Relaxed crystal structures

TlCu(SeO4)(OH) (P21/m), relaxed in r2SCAN+rVV10:
{"group": "P2_1/m", "cell": {"a": 4.52, "b": 5.901, "c": 8.959, "beta": 94.15}, "sites": [["Tl", "2e", 0.1105, 0.25, 0.3896], ["Cu", "2a", 0, 0, 0], ["H", "2e", 0.4078, 0.25, 0.1014], ["Se", "2e", 0.4857, 0.25, 0.7683], ["O", "2e", 0.1927, 0.25, 0.1013], ["O", "2e", 0.6719, 0.25, 0.6186], ["O", "2e", 0.7273, 0.25, 0.9244], ["O", "4f", 0.2887, 0.0183, 0.7816]]}

BaSe·2H2O (P4mm), relaxed in r2SCAN+rVV10:
{"group": "P4mm", "cell": {"a": 4.492, "c": 5.317}, "sites": [["Ba", "1a", 0, 0, 0], ["Se", "1b", 0.5, 0.5, 0.7704], ["O", "2c", 0.5, 0, 0.3259], ["H", "4f", 0.5, 0.1697, 0.4455]]}

Y(OH)Se (P63mc), relaxed in r2SCAN+rVV10:
{"group": "P6_3mc", "cell": {"a": 3.972, "c": 9.35}, "sites": [["Y", "2b", "1/3", "2/3", 0], ["Se", "2b", "1/3", "2/3", 0.3145], ["O", "2a", 0, 0, 0.0661], ["H", "2a", 0, 0, 0.1705]]}

Y(OH)Se (P3m1), relaxed in r2SCAN+rVV10:
{"group": "P3m1", "cell": {"a": 4.002, "c": 4.238}, "sites": [["Y", "1b", "1/3", "2/3", 0], ["Se", "1c", "2/3", "1/3", 0.5483], ["O", "1a", 0, 0, 0.0659], ["H", "1a", 0, 0, 0.2963]]}

La(OH)Se·2H2O (Amm2), relaxed in r2SCAN+rVV10:
{"group": "Amm2", "cell": {"a": 3.998, "b": 4.18, "c": 14.479}, "sites": [["La", "2a", 0, 0, 0], ["Se", "2b", 0.5, 0, 0.4075], ["O", "2b", 0.5, 0, 0.0893], ["H", "2b", 0.5, 0, 0.1556], ["O", "2a", 0, 0, 0.6124], ["H", "4c", 0.1956, 0, 0.6541], ["O", "2b", 0.5, 0, 0.7385], ["H", "4e", 0.5, 0.1825, 0.7824]]}

Y(OH)Se·H2O (Pma2), relaxed in r2SCAN+rVV10:
{"group": "Pma2", "cell": {"a": 7.56, "b": 3.943, "c": 5.484}, "sites": [["Y", "2a", 0, 0, 0], ["Se", "2c", 0.25, 0.5032, 0.7487], ["O", "2c", 0.25, 0.0149, 0.2196], ["H", "2c", 0.25, 0.9391, 0.3878], ["O", "2b", 0, 0.5, 0.2657], ["H", "4d", 0.1017, 0.475, 0.3779]]}
